Relaxed surfaces of La4Sb3 (I-43d)

Miller indices refer to the conventional cell with roughly a = 9.7 Å. A slab's termination, or an adsorbate's site, needn't be the most stable one. Unless it was free, the lattice is the bulk crystal's, which may come from another functional.

A (100) slab (24 La and 18 Sb atoms), relaxed in r2SCAN with the first 17 atoms held:
42
Lattice="9.7251 0 0 0 9.7251 0 0 0 30.2277" pbc="T T F"
La 5.548 5.548 12.683
La 4.178 9.04 12.683
Sb 4.863 2.431 13.213
La 7.979 1.746 13.744
La 1.746 3.116 13.744
Sb 1.216 0 14.429
Sb 8.509 4.863 14.429
La 1.746 6.609 15.114
La 7.979 7.979 15.114
Sb 4.863 7.294 15.644
La 4.178 0.685 16.175
La 5.548 4.178 16.175
Sb 7.294 1.216 16.86
Sb 2.431 3.647 16.86
La 0.685 0.685 17.545
La 9.04 4.178 17.545
Sb 0 7.294 18.076
La 8.854 4.196 8.175
Sb 9.658 7.208 8.462
La 3.038 6.683 8.992
La 6.601 7.838 9.104
Sb 5.884 4.745 9.322
Sb 3.867 0.004 9.454
La 3.064 3.065 10.369
La 6.528 1.733 10.462
Sb 9.648 2.534 10.776
La 0.706 9.209 11.117
La 9.113 5.645 11.424
Sb 2.476 6.111 12.007
Sb 7.332 8.526 12.029
La 3.109 6.664 18.42
La 6.613 7.937 18.418
Sb 3.81 0.04 19.478
Sb 5.907 4.835 19.478
La 6.733 1.604 20.007
La 2.987 3.269 20.013
Sb 0 2.431 20.346
La 8.802 5.547 20.96
La 0.928 9.052 20.983
La 4.862 7.296 21.532
Sb 2.06 6.045 21.667
Sb 7.664 8.552 21.655

A (100) slab (24 La and 18 Sb atoms), relaxed in r2SCAN with the first 17 atoms held:
42
Lattice="9.7251 0 0 0 9.7251 0 0 0 29.697" pbc="T T F"
La 0.685 0.685 12.152
La 9.04 4.178 12.152
Sb 0 7.294 12.683
La 3.116 6.609 13.213
La 6.609 7.979 13.213
Sb 3.647 0 13.898
Sb 6.078 4.863 13.898
La 6.609 1.746 14.583
La 3.116 3.116 14.583
Sb 0 2.431 15.114
La 9.04 5.548 15.644
La 0.685 9.04 15.644
Sb 2.431 6.078 16.329
Sb 7.294 8.509 16.329
La 5.548 5.548 17.014
La 4.178 9.04 17.014
Sb 4.863 2.431 17.545
Sb 4.863 2.431 8.028
La 7.895 1.942 8.453
La 1.83 2.92 8.453
Sb 8.882 4.9 8.934
Sb 0.843 9.688 8.934
La 1.769 6.712 9.866
La 7.956 7.875 9.866
Sb 4.863 7.294 10.373
La 4.171 0.604 10.661
La 5.554 4.258 10.661
Sb 7.265 1.246 11.461
Sb 2.461 3.617 11.461
La 8.027 1.784 18.099
La 1.698 3.078 18.099
Sb 8.54 4.948 18.766
Sb 1.185 9.64 18.766
La 1.843 6.516 19.497
La 7.882 8.072 19.497
Sb 4.863 7.294 19.856
La 4.187 0.639 20.374
La 5.538 4.224 20.374
Sb 7.154 1.385 21.277
Sb 2.571 3.477 21.277
La 0.536 0.976 21.591
La 9.189 3.886 21.591

A (211) slab (24 La and 18 Sb atoms), relaxed in r2SCAN with the first 18 atoms held:
42
Lattice="8.4222 0 0 0 13.7534 0 0 0 27.2435" pbc="T T F"
La 3.816 0 11.483
La 8.027 6.877 11.483
La 5.219 9.346 11.79
La 1.008 11.284 11.79
La 2.59 3.438 12.35
La 6.801 3.438 12.35
Sb 0.702 0.86 12.846
Sb 4.913 6.017 12.846
La 2.412 7.845 13.775
Sb 7.72 9.455 13.838
Sb 3.509 11.175 13.838
La 6.623 12.785 13.775
Sb 4.913 1.719 14.335
Sb 0.702 5.158 14.335
La 2.412 0 15.453
La 6.623 6.877 15.453
La 8.027 2.47 15.761
La 3.816 4.407 15.761
La 2.431 2.175 8.147
La 6.642 4.702 8.147
La 8.24 10.168 8.649
La 4.029 10.462 8.649
Sb 6.104 7.814 8.77
Sb 1.892 12.816 8.77
La 7.904 0.946 9.921
Sb 4.915 2.669 9.872
Sb 0.704 4.207 9.872
La 3.693 5.93 9.921
Sb 2.102 8.646 10.381
Sb 6.314 11.984 10.381
La 1.182 10.255 16.548
La 5.393 10.375 16.548
Sb 3.423 7.681 16.797
Sb 7.634 12.949 16.797
La 5.112 1.099 17.651
La 0.901 5.778 17.651
Sb 2.174 2.645 17.86
Sb 6.385 4.232 17.86
Sb 7.579 8.493 18.286
Sb 3.368 12.137 18.286
La 1.009 0.116 19.091
La 5.22 6.761 19.091

A (310) slab (32 La and 24 Sb atoms), relaxed in r2SCAN with the first 25 atoms held:
56
Lattice="9.7251 0 0 -4.8626 15.3767 0 0 0 27.6058" pbc="T T F"
Sb -2.431 8.073 12.049
Sb 0 11.917 12.049
La 0.685 2.209 12.097
La 4.178 7.255 12.335
La 1.746 14.944 12.335
Sb 1.216 5.382 12.433
La 4.178 3.509 12.531
La -3.116 11.197 12.531
Sb 7.294 2.691 12.817
La 0.685 8.555 12.769
Sb 4.863 14.223 12.817
La -1.746 14.51 13.635
Sb 3.647 9.995 13.971
La 7.979 5.479 14.306
Sb 2.431 1.922 15.124
Sb 4.863 5.766 15.124
La 0.685 11.435 15.173
La 9.04 1.104 15.411
La 6.609 8.793 15.411
Sb 1.216 14.608 15.508
La 1.746 5.046 15.606
La 4.178 12.735 15.606
La 5.548 2.404 15.844
Sb 0 8.073 15.893
Sb -2.431 11.917 15.893
Sb -1.285 7.054 8.016
La 2.962 2.45 8.409
Sb -0.06 2.774 8.945
La 5.622 8.262 8.949
Sb 2.305 14.133 9.068
La 1.576 5.828 9.272
Sb -3.417 11.517 9.278
La -0.745 13.501 9.383
La 6.616 1.877 9.572
Sb 4.756 4.899 9.563
La -0.589 9.647 9.553
La -4.376 14.72 9.671
Sb 2.53 8.769 9.861
La 7.883 5.284 10.554
Sb 3.59 0.794 10.939
La 3.129 11.609 11.008
Sb 8.462 3.837 17.005
La 3.128 8.426 16.964
La -1.737 14.723 17.278
Sb 2.408 11.266 18.172
La 5.375 5.224 18.269
La -0.711 10.356 18.31
La 1.775 2.727 18.377
Sb 4.966 14.984 18.379
La 1.802 14.375 18.541
La -0.679 6.521 18.568
Sb 6.316 8.394 18.668
La 5.534 11.559 18.676
Sb 2.354 5.848 18.854
Sb 4.761 1.749 19.026
La 7.861 1.988 19.391

A (321) slab (32 La and 24 Sb atoms), relaxed in r2SCAN with the first 27 atoms held:
56
Lattice="8.4222 0 0 -2.8074 21.0086 0 0 0 27.5011" pbc="T T F"
La -0.395 12.312 11.719
Sb 6.317 9.566 11.76
La -0.395 4.29 11.884
La 2.59 0.75 12.085
La 6.801 0.75 12.085
Sb 4.913 13.881 12.085
Sb -2.106 19.133 12.085
Sb 0.702 15.569 12.41
La 5.219 6.658 12.652
La 3.816 17.162 12.652
La 1.008 8.56 13.018
Sb 4.913 3.189 13.06
La 3.816 11.043 13.183
Sb 2.106 19.696 13.709
La 2.412 4.808 14.318
Sb 0.702 2.063 14.359
La -0.395 17.796 14.483
Sb -0.702 6.378 14.684
Sb 0.702 11.63 14.684
La -1.621 14.256 14.684
La 2.59 14.256 14.684
Sb 3.509 8.066 15.009
La 6.623 9.659 15.251
La 5.219 20.163 15.251
La 3.816 1.057 15.617
Sb 4.913 16.694 15.659
La 6.623 3.54 15.782
La 6.658 2.81 8.317
Sb 3.669 16.911 9.197
La 4.949 19.804 9.275
Sb 4.857 0.462 9.419
Sb 6.043 5.735 9.402
La -0.187 8.048 9.748
Sb 0.69 1.891 9.801
La 4.024 8.358 9.783
La 3.633 3.624 10.203
La 2.507 14.124 10.172
Sb 1.925 10.683 10.295
La -1.879 16.157 10.567
La 1.226 18.51 10.611
Sb 2.091 6.237 11.135
Sb 4.836 12.255 16.261
La 2.302 18.35 16.785
La 2.474 10.275 16.964
Sb 0.576 15.459 17.007
Sb 3.451 4.104 17.292
La 1.141 6.565 17.302
La 5.571 6.695 17.296
Sb -0.608 19.906 17.333
Sb 6.379 0.423 17.647
La -0.69 12.393 17.582
La 0.904 2.03 17.716
La -1.744 17.177 18.078
Sb -0.409 9.242 18.153
Sb 7.595 4.581 18.871
La 5.259 2.698 19.324

A (110) slab (32 La and 24 Sb atoms), relaxed in r2SCAN with the first 22 atoms held:
56
Lattice="8.4222 0 0 -2.8074 15.881 0 0 0 29.3934" pbc="T T F"
Sb -0.702 5.459 12.118
Sb 2.106 13.4 12.118
La 1.008 2.852 12.978
La 2.412 6.822 12.978
La 3.816 10.792 12.978
La 5.219 14.762 12.978
Sb 6.317 1.489 13.837
Sb 0.702 9.429 13.837
La 5.219 4.53 13.946
La -0.395 12.47 13.946
Sb 2.106 0 14.697
Sb 4.913 7.941 14.697
La -0.395 6.515 15.447
La 2.412 14.455 15.447
Sb 2.106 4.467 15.556
Sb 4.913 12.407 15.556
La -0.217 1.985 16.416
La 3.994 1.985 16.416
La -1.621 9.926 16.416
La 2.59 9.926 16.416
Sb 6.317 4.467 17.275
Sb 0.702 12.407 17.275
Sb -0.449 4.054 8.041
La 2.271 2.421 8.628
Sb 4.685 0.346 8.682
Sb -0.818 8.52 8.735
La 5.211 10.436 8.733
La 5.689 5.996 9.469
La 1.204 6.209 9.617
La -0.136 13.941 9.623
La 4.034 14.113 9.69
La 6.575 2.408 10.315
Sb 3.582 8.431 10.429
Sb 0.764 0.479 10.498
La 0.972 10.414 10.569
Sb 3.535 4.038 11.096
Sb -2.103 11.959 11.236
La 3.861 0.584 12.036
La 6.662 8.529 12.053
La 3.782 6.498 17.333
La -1.839 14.426 17.362
Sb 6.275 0.023 18.23
Sb 0.619 7.934 18.22
Sb 2.1 1.425 18.908
La 3.959 12.506 18.89
La 1.071 4.511 19
Sb 4.9 9.369 18.962
La -0.644 10.824 19.696
La 0.889 14.647 19.734
La 5.001 2.93 19.784
La 6.54 6.604 19.96
Sb 3.56 5.639 20.634
La 2.487 8.507 20.673
Sb -1.98 13.534 20.711
La 8.158 0.646 20.753
Sb 7.569 3.759 21.358

A (332) slab (40 La and 30 Sb atoms), relaxed in r2SCAN with the first 30 atoms held:
70
Lattice="13.7534 0 0 0 16.1273 0 0 0 27.4674" pbc="T T F"
Sb 11.175 2.566 11.481
Sb 2.579 10.629 11.481
La 7.845 1.58 11.967
Sb 12.894 7.697 12
La 5.908 9.643 11.967
Sb 0.86 15.761 12
La 10.315 5.431 12.711
La 3.438 13.495 12.711
La 4.407 3.779 13.003
La 9.346 11.842 13.003
Sb 5.158 0.367 13.296
Sb 8.596 8.43 13.296
La 0 2.406 13.427
La 0 10.469 13.427
Sb 4.298 6.964 13.555
Sb 9.455 15.028 13.555
La 0.969 5.978 14.04
La 12.785 14.042 14.04
Sb 7.736 4.032 14.073
Sb 6.017 12.095 14.073
La 10.315 1.766 14.785
La 3.438 9.829 14.785
La 2.47 0.113 15.077
La 11.284 8.177 15.077
Sb 12.034 4.765 15.369
Sb 1.719 12.828 15.369
La 6.877 6.804 15.501
La 6.877 14.868 15.501
Sb 2.579 3.299 15.628
Sb 11.175 11.362 15.628
La 5.965 0.485 8.267
La 7.788 8.549 8.267
La 3.662 4.904 8.827
La 10.091 12.967 8.827
La 9.173 3.143 9.107
Sb 4.905 7.856 9.07
La 4.581 11.206 9.107
Sb 8.848 15.92 9.07
Sb 9.698 6.259 9.356
Sb 4.055 14.322 9.356
Sb 6 3.221 9.899
Sb 7.753 11.285 9.899
La 12.743 5.177 10.099
La 1.011 13.24 10.099
La 3.391 1.077 10.77
La 10.362 9.141 10.77
La 2.376 7.513 11.067
La 11.378 15.576 11.067
Sb 1.751 4.091 11.197
Sb 12.003 12.155 11.197
La 6.866 6.079 11.268
La 6.887 14.143 11.268
Sb 12.954 0.295 16.162
Sb 0.799 8.359 16.162
La 5.746 2.393 16.284
La 8.007 10.457 16.284
La 3.471 6.315 16.76
La 10.283 14.378 16.76
La 9.209 4.511 17.065
La 4.545 12.574 17.065
La 13.725 3.027 17.249
La 0.028 11.09 17.249
Sb 8.666 1.157 17.447
Sb 5.087 9.221 17.447
Sb 9.4 7.73 17.64
Sb 4.353 15.794 17.64
Sb 6.066 4.914 18.23
Sb 7.687 12.978 18.23
La 6.895 7.622 19.302
La 6.859 15.686 19.302

A (111) slab (32 La and 24 Sb atoms), relaxed in r2SCAN with the first 28 atoms held:
56
Lattice="13.7534 0 0 6.8767 11.9108 0 0 0 28.4515" pbc="T T F"
Sb 6.017 1.489 11.725
Sb 9.455 4.467 11.725
Sb 5.158 5.955 11.725
La 12.785 3.411 12.031
La 18.16 9.366 12.031
La 10.315 11.044 12.031
La 13.753 7.941 12.209
Sb 11.175 0.496 13.128
Sb 1.719 1.985 13.128
Sb 7.736 9.429 13.128
La 16.223 5.396 13.435
La 10.315 7.074 13.435
La 14.722 11.351 13.435
La 6.877 3.97 13.613
Sb 12.894 5.459 14.532
Sb 16.332 8.437 14.532
Sb 12.034 9.926 14.532
La 4.407 1.426 14.838
La 10.315 3.104 14.838
La 5.908 7.381 14.838
La 0 0 15.017
Sb 7.736 1.489 15.936
Sb 4.298 4.467 15.936
Sb 8.596 5.955 15.936
La 14.722 3.411 16.242
La 9.346 9.366 16.242
La 17.192 11.044 16.242
La 13.753 7.941 16.42
La 14.682 3.039 8.205
La 9.044 9.587 8.205
La 17.534 11.195 8.205
Sb 2.841 0.594 8.887
Sb 11.818 2.163 8.887
Sb 5.971 9.154 8.887
La 11.384 5.424 9.42
La 17.118 7.147 9.42
La 12.759 11.251 9.42
Sb 14.613 5.417 10.296
Sb 11.139 8.458 10.296
Sb 15.509 9.946 10.296
La 0 0 10.737
La 9.276 1.448 10.793
La 3.492 3.153 10.793
La 7.861 7.31 10.793
Sb 2.6 0.567 17.33
Sb 11.963 1.968 17.33
Sb 6.067 9.376 17.33
La 6.877 3.97 17.511
La 11.407 5.378 17.563
La 17.146 7.189 17.563
La 12.708 11.254 17.563
Sb 14.553 5.498 18.691
Sb 11.239 8.469 18.691
Sb 15.469 9.854 18.691
La 0 0 18.836
La 13.753 7.941 20.276

A (411) slab (40 La and 30 Sb atoms), relaxed in r2SCAN with the first 28 atoms held:
70
Lattice="13.7534 0 0 -6.8767 14.5877 0 0 0 27.5695" pbc="T T F"
Sb -4.298 12.967 11.618
La 6.877 3.927 11.727
La 3.438 5.342 12.227
Sb 6.017 7.294 12.191
La 11.284 2.66 12.404
La 7.845 9.953 12.404
Sb 5.158 11.751 12.477
Sb -2.579 8.915 12.764
La 6.877 14.462 12.873
Sb 0.86 3.242 13.337
La 3.438 1.29 13.373
La -0.969 5.901 13.551
Sb 1.719 7.699 13.623
La 2.47 13.195 13.551
Sb 9.455 4.863 13.91
La 0 10.41 14.019
La -3.438 11.825 14.519
Sb -0.86 13.777 14.483
La 7.845 1.849 14.697
La 4.407 9.143 14.697
Sb 5.158 3.647 14.769
Sb 11.175 0.81 15.056
La 6.877 6.358 15.165
Sb 7.736 9.725 15.629
La -3.438 7.773 15.665
La 2.47 5.091 15.843
La 5.908 12.385 15.843
Sb -5.158 14.182 15.916
La 4.522 4.223 8.147
Sb 7.601 4.921 8.721
La 10.109 2.95 9.038
La 6.009 7.633 9.049
La 2.201 0.389 9.228
Sb 2.792 6.616 9.229
Sb 8.636 9.372 9.161
La 6.91 12.079 9.577
Sb 12.774 0.793 9.715
La 0.96 3.518 10.181
Sb -1.742 5.165 10.223
La -2.529 10.793 10.218
La 3.386 13.291 10.19
Sb 4.272 2.406 10.566
La 0.107 7.766 10.686
Sb 0.745 11.23 10.78
La 9.414 6.716 11.028
La 3.435 9.379 11.179
Sb 8.633 1.196 11.343
La -0.913 14.054 11.302
La 0.013 2.285 16.247
Sb 2.576 11.422 16.208
Sb -0.823 5.657 16.718
La 0.942 8.391 16.803
Sb -1.712 10.154 16.872
La 4.434 0.988 16.958
La 10.221 3.794 17.099
Sb 4.141 7.279 17.467
La -0.136 12.813 17.597
Sb 7.702 1.55 17.912
La -4.346 11.577 17.997
La 3.578 14.378 18.024
La 5.842 4.3 18.1
Sb 8.449 6.226 18.092
La 6.685 8.838 18.414
Sb 2.658 3.158 18.514
La 3.783 10.255 18.76
Sb 6.275 12.151 19.146
La 1.195 0.292 19.349
Sb 12.205 2.136 19.255
La 0.155 4.646 19.426
Sb -2.688 13.721 19.497
